Relaxed structures: Immm V3B4(110) on F-43m BeTe(110)

4 cells of V3B4(110) on 5 of BeTe(110), with [1-11] along [1-1-2]; the film is strained by +2.5% and −1.3% in the plane and +0.0% along its normal. The learned potential PET-MAD placed the film on the substrate, for up to three pairs of terminations. DFT then relaxed up to 6 Å on each side of the interface, with the rest of the substrate held and the rest of the film rigid, and the same atoms of each slab alone.

The interface (80 B, 50 Be, 50 Te and 60 V atoms), relaxed in r2SCAN+rVV10:
240
Lattice="3.9915 5.6448 0 -11.9745 11.2897 0 0 0 43.2" pbc="T T F"
Te 0.005 1.301 6.867
Te -3.986 6.946 6.867
Te 0.005 6.946 6.867
Te -7.978 12.591 6.867
Te -3.986 12.591 6.867
Be -1.991 2.413 7.508
Be -5.982 8.058 7.508
Be -1.991 8.058 7.508
Be -9.974 13.702 7.508
Be -5.982 13.702 7.508
Be 0.002 0.013 8.949
Be -3.989 5.658 8.949
Be 0.002 5.658 8.949
Be -7.981 11.303 8.949
Be -3.989 11.303 8.949
Te -1.993 4.237 9.031
Te 1.998 4.237 9.031
Te -9.976 9.882 9.031
Te -5.985 9.882 9.031
Te -1.993 9.882 9.031
Te 0.002 1.399 10.996
Be -1.994 2.812 11.022
Te -3.99 7.044 10.996
Te 0.002 7.044 10.996
Be -5.985 8.457 11.022
Be -1.994 8.457 11.022
Te -7.981 12.689 10.996
Te -3.99 12.689 10.996
Be -9.977 14.102 11.022
Be -5.985 14.102 11.022
Be 0 0 12.992
Te -1.996 4.234 12.992
Te 1.996 4.234 12.992
Be -3.992 5.645 12.992
Be 0 5.645 12.992
Te -9.979 9.879 12.992
Te -5.987 9.879 12.992
Te -1.996 9.879 12.992
Be -7.983 11.29 12.992
Be -3.992 11.29 12.992
Te 0 1.411 14.988
Be -1.996 2.822 14.988
Be 1.996 2.822 14.988
Te -3.992 7.056 14.988
Te 0 7.056 14.988
Be -5.987 8.467 14.988
Be -1.996 8.467 14.988
Te -7.983 12.701 14.988
Te -3.992 12.701 14.988
Be -5.987 14.112 14.988
Be 0 0 16.984
Te -1.996 4.234 16.984
Te 1.996 4.234 16.984
Be -3.992 5.645 16.984
Be 0 5.645 16.984
Te -9.979 9.879 16.984
Te -5.987 9.879 16.984
Te -1.996 9.879 16.984
Be -7.983 11.29 16.984
Be -3.992 11.29 16.984
Te 0 1.411 18.98
Be -1.996 2.822 18.98
Be 1.996 2.822 18.98
Te -3.992 7.056 18.98
Te 0 7.056 18.98
Be -5.987 8.467 18.98
Be -1.996 8.467 18.98
Te -7.983 12.701 18.98
Te -3.992 12.701 18.98
Be -5.987 14.112 18.98
Te -2.024 4.216 20.907
Te 1.96 4.231 20.89
Be -0.043 5.614 20.936
Be -4.01 5.673 21.005
Te -9.918 9.901 20.956
Te -5.969 9.912 21.008
Te -2.013 9.906 20.972
Be -7.941 11.348 21.016
Be -3.978 11.335 21.014
Be -7.975 16.879 20.963
Be -1.961 2.614 22.729
Be 1.884 2.703 22.734
Te -0.064 7.039 22.905
Be -2.012 8.433 22.875
Be -5.888 14.162 22.948
Te -0.011 1.234 23.003
Te -4.028 7.072 23.046
Be -5.954 8.55 23.032
Te -7.945 12.875 22.969
Te -3.922 12.725 23.059
Te -2.078 4.119 24.518
Te 1.726 4.223 24.58
Te -9.737 10.154 24.818
Be -3.976 5.427 24.961
Be -0.437 5.864 25.018
Te -2.013 9.653 25.046
Be 3.719 5.35 25.147
Te -6.03 10.146 25.053
Be -3.836 11.388 25.159
Be -7.914 12.008 25.274
B -0.76 6.728 26.838
V -5.459 6.049 26.931
B -4.807 8.134 26.941
B -8.836 9.57 26.935
V -5.501 13.098 26.917
B -7.724 13.15 26.868
V -9.456 14.539 26.92
B 0.253 3.325 27.033
V -1.441 4.631 26.988
B -3.638 4.842 26.98
V 1.046 5.445 26.976
B 3.206 5.449 26.99
V -2.977 6.945 26.966
V -6.969 8.341 26.963
B -3.688 11.883 26.993
V -7.05 15.339 27.081
B -2.997 3.448 27.845
B 0.518 7.433 27.777
B -3.534 8.857 27.842
B 1.005 2.027 27.863
V -1.275 9.01 27.909
B -7.544 10.245 27.878
B -3.03 10.518 27.906
B -11.455 11.675 27.906
B -7.013 11.894 27.88
V -1.237 1.927 28.007
V -5.272 10.378 27.96
V -9.247 11.799 28.033
B -1.748 3.998 29.039
B -5.739 5.42 29.014
V -3.505 5.389 29.039
B 1.152 6.227 29.02
V -1.032 6.26 29.011
B -2.841 7.634 29.001
B -6.849 9.029 29.017
V -3.518 12.429 29.035
B -5.749 12.462 29.007
V -7.513 13.82 29.012
B -9.727 13.883 29.025
V 0.495 3.977 29.064
V 2.947 4.837 29.055
V -5.043 7.652 29.053
V -9.051 9.052 29.06
B -10.827 10.446 29.073
B -1.556 8.166 30.046
V 0.69 8.29 30.043
V 0.699 1.235 30.082
B -1.04 2.771 30.081
B 2.434 6.754 30.069
B -5.561 9.57 30.063
V -3.305 9.701 30.053
B -1.039 9.827 30.057
B -9.543 10.974 30.089
V -7.292 11.093 30.072
B -5.041 11.234 30.069
B -9.03 12.64 30.073
B -3.765 4.732 31.142
V -1.556 4.684 31.146
B 3.103 5.509 31.145
V 0.906 5.565 31.141
V -5.549 6.088 31.133
B -0.883 6.923 31.129
V -3.079 6.979 31.126
B -4.877 8.33 31.137
V -7.078 8.384 31.145
B -3.767 11.786 31.142
V -5.555 13.145 31.124
B -7.756 13.201 31.137
V -9.533 14.554 31.147
B 0.226 3.326 31.152
B -8.871 9.73 31.15
V -7.081 15.435 31.161
V -1.344 1.95 32.175
B 0.91 2.077 32.184
B -3.081 3.488 32.184
B 0.39 7.472 32.183
B -3.602 8.883 32.183
V -1.344 9.006 32.175
B -7.593 10.294 32.183
V -5.335 10.417 32.175
B -3.081 10.544 32.184
B -11.585 11.706 32.183
V -9.327 11.828 32.175
B -7.073 11.955 32.184
B -1.817 4.043 33.249
B 1.069 6.23 33.242
B -2.923 7.641 33.242
B -6.915 9.053 33.242
B -10.906 10.464 33.242
B -1.817 11.1 33.249
B -5.808 12.511 33.249
B -9.8 13.922 33.249
V 0.394 3.995 33.256
V 2.857 4.867 33.262
V -3.597 5.406 33.256
V -1.135 6.278 33.262
V -5.126 7.689 33.262
V -9.118 9.1 33.262
V -3.597 12.462 33.256
V -7.589 13.873 33.256
V 0.596 1.263 34.244
V 0.596 8.319 34.244
V -3.395 9.73 34.244
V -7.387 11.141 34.244
B -1.117 2.804 34.292
B 2.343 6.772 34.291
B -1.649 8.183 34.291
B -5.64 9.594 34.291
B -1.117 9.86 34.292
B -9.632 11.005 34.291
B -5.108 11.271 34.292
B -9.1 12.682 34.292
V 2.304 3.281 35.313
V -1.688 4.693 35.313
V 0.783 5.633 35.315
V -5.68 6.104 35.313
V -3.209 7.044 35.315
V -7.2 8.455 35.315
V -5.68 13.16 35.313
V -7.2 15.511 35.315
B 0.118 3.38 35.503
B -3.873 4.791 35.503
B 2.976 5.523 35.49
B -1.016 6.934 35.49
B -5.007 8.345 35.49
B -8.999 9.757 35.49
B -3.873 11.847 35.503
B -7.865 13.258 35.503
V -1.491 2.001 36.234
V -1.491 9.057 36.234
V -5.483 10.468 36.234
V -9.474 11.879 36.234
B 0.314 0.482 36.369
B 0.829 2.057 36.366
B -3.163 3.469 36.366
B 0.314 7.538 36.369
B -3.677 8.95 36.369
B -7.669 10.361 36.369
B -3.163 10.525 36.366
B -7.154 11.936 36.366

The strained slab of Immm V3B4(110) alone (80 B and 60 V atoms), relaxed in r2SCAN+rVV10:
140
Lattice="3.9915 5.6448 0 -11.9745 11.2897 0 0 0 23.04" pbc="T T F"
B 0.29 3.368 6.804
B -3.702 4.779 6.804
B 3.155 5.377 6.785
B -0.836 6.788 6.785
B -4.828 8.199 6.785
B -8.819 9.61 6.785
B -3.702 11.835 6.804
B -7.693 13.246 6.804
V -1.451 4.671 6.857
V 1.011 5.468 6.884
V -5.442 6.082 6.858
V -2.981 6.88 6.884
V -6.972 8.291 6.884
V -5.442 13.138 6.857
V -9.434 14.549 6.858
V -6.972 15.347 6.884
B 0.493 7.438 7.65
B -3.499 8.849 7.65
B -7.49 10.26 7.65
B -11.482 11.671 7.65
B 0.989 2.032 7.673
B -3.003 3.443 7.673
B -3.003 10.499 7.673
B -6.994 11.91 7.673
V -1.256 1.918 7.855
V -1.256 8.974 7.855
V -5.248 10.385 7.855
V -9.239 11.797 7.855
B -1.756 3.992 8.885
V 0.479 3.968 8.914
V 2.94 4.828 8.914
V -3.512 5.38 8.914
V -1.052 6.24 8.914
B 1.145 6.225 8.889
B -2.846 7.636 8.889
V -5.043 7.651 8.914
B -6.838 9.047 8.889
V -9.034 9.062 8.914
B -10.829 10.459 8.889
B -1.756 11.048 8.885
V -3.512 12.436 8.914
B -5.747 12.459 8.885
V -7.504 13.847 8.914
B -9.739 13.87 8.885
V 0.698 1.221 9.93
B -1.043 2.761 9.929
B 2.432 6.75 9.928
B -1.559 8.161 9.928
V 0.698 8.277 9.93
B -5.551 9.572 9.928
V -3.293 9.688 9.93
B -1.043 9.818 9.929
B -9.542 10.983 9.928
V -7.285 11.099 9.93
B -5.034 11.229 9.929
B -9.026 12.64 9.929
B 0.221 3.319 11.009
B -3.771 4.731 11.009
V -1.561 4.677 11.007
B 3.101 5.507 11.007
V 0.904 5.558 11.012
V -5.553 6.088 11.007
B -0.891 6.918 11.007
V -3.088 6.969 11.012
B -4.882 8.33 11.007
V -7.079 8.38 11.012
B -8.874 9.741 11.007
B -3.771 11.787 11.009
V -5.553 13.144 11.007
B -7.762 13.198 11.009
V -9.544 14.556 11.007
V -7.079 15.437 11.012
V -1.349 1.949 12.042
B 0.385 7.471 12.05
B -3.607 8.882 12.05
V -1.349 9.005 12.042
B -7.598 10.293 12.05
V -5.34 10.416 12.042
B -11.59 11.704 12.05
V -9.332 11.827 12.042
B 0.905 2.075 12.051
B -3.086 3.487 12.051
B -3.086 10.543 12.051
B -7.078 11.954 12.051
B -1.822 4.042 13.116
V 0.389 3.994 13.123
V 2.852 4.865 13.129
V -3.602 5.405 13.123
B 1.063 6.229 13.109
V -1.14 6.277 13.129
B -2.928 7.64 13.109
V -5.131 7.688 13.129
V -9.123 9.099 13.129
B -6.92 9.051 13.109
B -10.911 10.463 13.109
B -1.822 11.098 13.116
B -5.813 12.509 13.116
V -3.602 12.461 13.123
B -9.805 13.921 13.116
V -7.594 13.872 13.123
V 0.591 1.262 14.111
V 0.591 8.318 14.111
V -3.4 9.729 14.111
V -7.392 11.14 14.111
B -1.122 2.803 14.159
B 2.338 6.77 14.158
B -1.654 8.182 14.158
B -5.645 9.593 14.158
B -1.122 9.859 14.159
B -9.637 11.004 14.158
B -5.113 11.27 14.159
B -9.105 12.681 14.159
V 2.298 3.28 15.18
V -1.693 4.691 15.18
V 0.777 5.631 15.181
V -5.685 6.103 15.18
V -3.214 7.043 15.181
V -7.206 8.454 15.181
V -5.685 13.159 15.18
V -7.206 15.51 15.181
B 0.113 3.378 15.37
B -3.878 4.79 15.37
B 2.97 5.522 15.357
B -1.021 6.933 15.357
B -5.013 8.344 15.357
B -9.004 9.755 15.357
B -3.878 11.846 15.37
B -7.87 13.257 15.37
V -1.496 2 16.101
V -1.496 9.056 16.101
V -5.488 10.467 16.101
V -9.479 11.878 16.101
B 0.309 0.481 16.236
B 0.824 2.056 16.233
B -3.168 3.467 16.233
B 0.309 7.537 16.236
B -3.682 8.948 16.236
B -7.674 10.36 16.236
B -3.168 10.523 16.233
B -7.159 11.935 16.233

The interface (80 B, 50 Be, 50 Te and 60 V atoms), relaxed in r2SCAN+rVV10:
240
Lattice="3.9915 5.6448 0 -11.9745 11.2897 0 0 0 43.2" pbc="T T F"
Te 0.005 1.301 6.969
Te -3.986 6.946 6.969
Te 0.005 6.946 6.969
Te -7.978 12.591 6.969
Te -3.986 12.591 6.969
Be -1.991 2.413 7.61
Be -5.982 8.058 7.61
Be -1.991 8.058 7.61
Be -9.974 13.702 7.61
Be -5.982 13.702 7.61
Be 0.002 0.013 9.051
Te -1.993 4.237 9.133
Te 1.998 4.237 9.133
Be -3.989 5.658 9.051
Be 0.002 5.658 9.051
Te -9.976 9.882 9.133
Te -5.985 9.882 9.133
Te -1.993 9.882 9.133
Be -7.981 11.303 9.051
Be -3.989 11.303 9.051
Te 0.002 1.399 11.098
Be -1.994 2.812 11.124
Te -3.99 7.044 11.098
Te 0.002 7.044 11.098
Be -5.985 8.457 11.124
Be -1.994 8.457 11.124
Te -7.981 12.689 11.098
Te -3.99 12.689 11.098
Be -9.977 14.102 11.124
Be -5.985 14.102 11.124
Be 0 0 13.094
Te -1.996 4.234 13.094
Te 1.996 4.234 13.094
Be -3.992 5.645 13.094
Be 0 5.645 13.094
Te -9.979 9.879 13.094
Te -5.987 9.879 13.094
Te -1.996 9.879 13.094
Be -7.983 11.29 13.094
Be -3.992 11.29 13.094
Te 0 1.411 15.09
Be -1.996 2.822 15.09
Be 1.996 2.822 15.09
Te -3.992 7.056 15.09
Te 0 7.056 15.09
Be -5.987 8.467 15.09
Be -1.996 8.467 15.09
Te -7.983 12.701 15.09
Te -3.992 12.701 15.09
Be -5.987 14.112 15.09
Be 0 0 17.086
Te -1.996 4.234 17.086
Te 1.996 4.234 17.086
Be -3.992 5.645 17.086
Be 0 5.645 17.086
Te -9.979 9.879 17.086
Te -5.987 9.879 17.086
Te -1.996 9.879 17.086
Be -7.983 11.29 17.086
Be -3.992 11.29 17.086
Te 0 1.411 19.081
Be -1.996 2.822 19.081
Be 1.996 2.822 19.081
Te -3.992 7.056 19.081
Te 0 7.056 19.081
Be -5.987 8.467 19.081
Be -1.996 8.467 19.081
Te -7.983 12.701 19.081
Te -3.992 12.701 19.081
Be -5.987 14.112 19.081
Te 1.989 4.218 20.96
Te -2.023 4.204 21.075
Be -0.038 5.622 21.061
Be -3.978 5.663 21.076
Te -9.94 9.926 21.055
Te -5.956 9.906 21.113
Te -1.995 9.939 21.061
Be -3.986 11.341 21.086
Be -7.981 16.902 21.06
Be -7.927 11.341 21.156
Be -9.924 13.895 22.78
Be -2.032 2.59 22.877
Be -1.994 8.53 22.997
Te -3.957 12.794 23.045
Be -5.889 14.22 23.049
Te 0.008 1.327 23.075
Te -0.148 7.004 23.081
Te -3.95 7.122 23.059
Be -5.954 8.519 23.129
Te -7.845 12.744 23.242
Te 1.869 4.307 24.344
Be -0.206 5.285 25.025
Te -9.768 10.171 25.001
Te -2.168 3.679 25.082
Be -3.928 5.83 25.069
Te -1.977 10.096 25.111
Be -3.984 11.53 25.104
Be -8.105 16.723 25.151
Te -5.639 9.792 25.275
Be -8.17 12.162 25.91
B -0.543 4.063 26.838
B -4.056 7.019 26.786
B -4.577 12.498 26.756
B -8.6 13.922 26.78
V 1.684 4.17 26.924
B -4.556 5.417 26.883
B -0.091 5.706 26.872
V -6.328 6.937 26.889
B -8.119 8.424 26.891
V -6.335 14.012 26.925
B -8.057 15.532 26.858
V -2.321 5.589 26.961
B 0.112 2.713 27.672
B 1.246 6.258 27.744
B -2.78 7.648 27.716
B -7.903 12.604 27.747
V -2.097 2.826 27.848
B -3.895 4.139 27.802
B -6.839 8.996 27.8
V -4.605 8.953 27.794
V -8.612 10.347 27.805
B -10.782 10.443 27.844
B -3.907 11.201 27.762
V -6.125 11.274 27.752
V 3.425 6.124 27.905
V -0.586 7.566 27.922
V -2.112 9.849 27.87
V -10.098 12.703 27.875
B 1.336 3.299 28.895
B -2.638 4.718 28.905
V -0.36 4.86 28.936
B 1.874 4.983 28.924
V -4.364 6.26 28.937
B -2.123 6.402 28.932
B -6.111 7.779 28.887
B -2.651 11.75 28.888
B -6.644 13.148 28.896
V -4.382 13.26 28.928
V -8.364 14.703 28.927
B -6.114 14.822 28.92
V -0.169 2.124 29.943
B -1.946 3.477 29.945
V 1.361 6.874 29.947
B -4.838 8.335 29.931
V -2.639 8.286 29.941
B -8.826 9.732 29.948
V -6.631 9.678 29.929
V -4.167 10.567 29.938
B -5.951 11.906 29.931
V -8.153 11.975 29.938
B 3.152 5.507 29.967
B -0.845 6.926 29.975
V -0.166 9.172 29.962
B -1.952 10.53 29.954
V -10.609 11.094 29.959
B -9.941 13.351 29.953
B -0.682 4.021 31.024
V 1.578 4.139 31.029
B -4.674 5.433 31.018
V -2.414 5.557 31.024
B -0.159 5.679 31.022
V -6.405 6.962 31.013
B -4.158 7.096 31.016
B -8.144 8.493 31.018
B -4.676 12.473 31.003
B -8.664 13.894 31.013
V -6.402 14.005 31.014
B -8.145 15.552 31.027
V -2.201 2.821 32.063
B 0.007 2.772 32.06
B -3.984 4.183 32.06
B 1.11 6.227 32.067
V 3.315 6.178 32.061
B -2.882 7.638 32.067
V -0.677 7.589 32.061
B -6.873 9.05 32.067
V -4.668 9 32.061
V -2.201 9.877 32.063
V -8.66 10.412 32.061
B -10.865 10.461 32.067
B -3.984 11.239 32.06
V -6.193 11.289 32.063
B -7.976 12.65 32.06
V -10.184 12.7 32.063
B 1.269 3.33 33.129
B -2.723 4.741 33.129
V -0.465 4.865 33.126
B 1.785 4.986 33.129
V -4.457 6.276 33.126
B -2.207 6.397 33.129
B -6.198 7.808 33.129
B -2.723 11.797 33.129
B -6.714 13.209 33.129
V -4.457 13.332 33.126
V -8.448 14.743 33.126
B -6.198 14.864 33.129
V -0.25 2.121 34.149
V 1.274 6.912 34.15
V -2.717 8.323 34.15
V -0.25 9.177 34.149
V -6.709 9.734 34.15
V -4.241 10.588 34.149
V -10.7 11.145 34.15
V -8.233 11.999 34.149
B -2.012 3.515 34.174
B 3.063 5.509 34.177
B -0.928 6.92 34.177
B -4.92 8.331 34.177
B -8.911 9.742 34.177
B -2.012 10.571 34.174
B -6.003 11.983 34.174
B -9.995 13.394 34.174
V 1.46 4.182 35.184
V -2.531 5.594 35.184
V -6.523 7.005 35.184
V -6.523 14.061 35.184
B -0.775 4.056 35.373
B -4.766 5.467 35.373
B -0.268 5.704 35.389
B -4.259 7.116 35.389
B -8.251 8.527 35.389
B -4.766 12.523 35.373
B -8.758 13.935 35.373
B -8.251 15.583 35.389
V -2.328 2.821 36.18
V 3.21 6.261 36.175
V -0.781 7.672 36.175
V -4.773 9.083 36.175
V -2.328 9.877 36.18
V -8.764 10.495 36.175
V -6.32 11.288 36.18
V -10.311 12.7 36.18
B -0.082 2.737 36.258
B -4.073 4.148 36.258
B 1.059 6.335 36.267
B -2.933 7.746 36.267
B -6.924 9.158 36.267
B -10.916 10.569 36.267
B -4.073 11.204 36.258
B -8.065 12.616 36.258

The strained slab of Immm V3B4(110) alone (80 B and 60 V atoms), relaxed in r2SCAN+rVV10:
140
Lattice="3.9915 5.6448 0 -11.9745 11.2897 0 0 0 23.04" pbc="T T F"
B -0.604 4.046 6.792
B -4.596 5.457 6.792
B -0.093 5.622 6.786
B -4.085 7.033 6.786
B -8.076 8.444 6.786
B -4.596 12.514 6.792
B -8.587 13.925 6.792
B -8.076 15.501 6.786
V 1.706 4.113 6.929
V -2.285 5.524 6.929
V -6.277 6.935 6.929
V -6.277 13.991 6.929
B 0.103 2.705 7.622
B -3.888 4.116 7.622
B 1.24 6.24 7.641
B -2.751 7.651 7.641
B -6.743 9.062 7.641
B -10.734 10.473 7.641
B -3.888 11.172 7.622
B -7.88 12.584 7.622
V 3.42 6.125 7.84
V -0.572 7.536 7.84
V -4.563 8.947 7.84
V -8.555 10.358 7.84
V -2.086 2.822 7.854
V -2.086 9.879 7.854
V -6.078 11.29 7.854
V -10.069 12.701 7.854
B 1.343 3.298 8.864
B -2.648 4.709 8.864
V -0.367 4.844 8.919
B 1.877 4.979 8.871
V -4.359 6.255 8.919
B -2.115 6.39 8.871
B -6.106 7.801 8.871
B -2.648 11.765 8.864
B -6.64 13.176 8.864
V -4.359 13.311 8.919
V -8.35 14.723 8.919
B -6.106 14.857 8.871
V -0.16 2.122 9.91
B -1.945 3.483 9.926
B 3.157 5.512 9.927
B -0.834 6.923 9.927
V 1.371 6.873 9.9
B -4.826 8.335 9.927
V -2.621 8.284 9.9
V -0.16 9.178 9.91
B -8.817 9.746 9.927
V -6.612 9.695 9.9
B -1.945 10.539 9.926
V -4.152 10.59 9.91
V -10.604 11.106 9.9
V -8.143 12.001 9.91
B -5.936 11.95 9.926
B -9.928 13.361 9.926
B -0.674 4.029 10.992
V 1.59 4.148 10.985
B -4.666 5.44 10.992
V -2.402 5.559 10.985
B -0.152 5.688 10.993
V -6.393 6.97 10.985
B -4.144 7.099 10.993
B -8.135 8.51 10.993
B -4.666 12.496 10.992
B -8.658 13.908 10.992
V -6.393 14.026 10.985
B -8.135 15.566 10.993
V -2.194 2.834 12.032
B 0.015 2.784 12.029
B -3.977 4.195 12.029
B 1.117 6.24 12.035
V 3.322 6.191 12.029
V -0.669 7.602 12.029
B -2.874 7.651 12.035
V -4.661 9.013 12.029
B -6.866 9.062 12.035
V -2.194 9.89 12.032
V -8.652 10.424 12.029
B -10.857 10.473 12.035
V -6.185 11.301 12.032
B -3.977 11.251 12.029
V -10.177 12.713 12.032
B -7.968 12.663 12.029
B 1.276 3.343 13.097
B -2.715 4.754 13.097
V -0.458 4.877 13.095
B 1.792 4.998 13.098
V -4.449 6.288 13.095
B -2.199 6.41 13.098
B -6.191 7.821 13.098
B -2.715 11.81 13.097
B -6.707 13.221 13.097
V -4.449 13.344 13.095
V -8.441 14.756 13.095
B -6.191 14.877 13.098
V -0.243 2.133 14.118
B -2.005 3.528 14.142
B 3.071 5.521 14.145
B -0.921 6.933 14.145
V 1.281 6.924 14.118
B -4.912 8.344 14.145
V -2.71 8.335 14.118
V -0.243 9.19 14.118
V -6.702 9.747 14.118
B -8.904 9.755 14.145
V -4.234 10.601 14.118
B -2.005 10.584 14.142
V -10.693 11.158 14.118
V -8.226 12.012 14.118
B -5.996 11.995 14.142
B -9.988 13.406 14.142
V 1.468 4.195 15.152
V -2.524 5.606 15.152
V -6.515 7.017 15.152
V -6.515 14.073 15.152
B -0.767 4.069 15.341
B -4.759 5.48 15.341
B -4.759 12.536 15.341
B -8.75 13.947 15.341
B -0.261 5.717 15.357
B -4.252 7.128 15.357
B -8.244 8.54 15.357
B -8.244 15.595 15.357
V -2.321 2.834 16.148
V 3.218 6.274 16.144
V -0.774 7.685 16.144
V -4.765 9.096 16.144
V -2.321 9.89 16.148
V -8.757 10.507 16.144
V -6.312 11.301 16.148
V -10.304 12.712 16.148
B -0.074 2.75 16.227
B -4.066 4.161 16.227
B 1.066 6.348 16.236
B -2.925 7.759 16.236
B -6.917 9.17 16.236
B -10.908 10.582 16.236
B -4.066 11.217 16.227
B -8.057 12.628 16.227
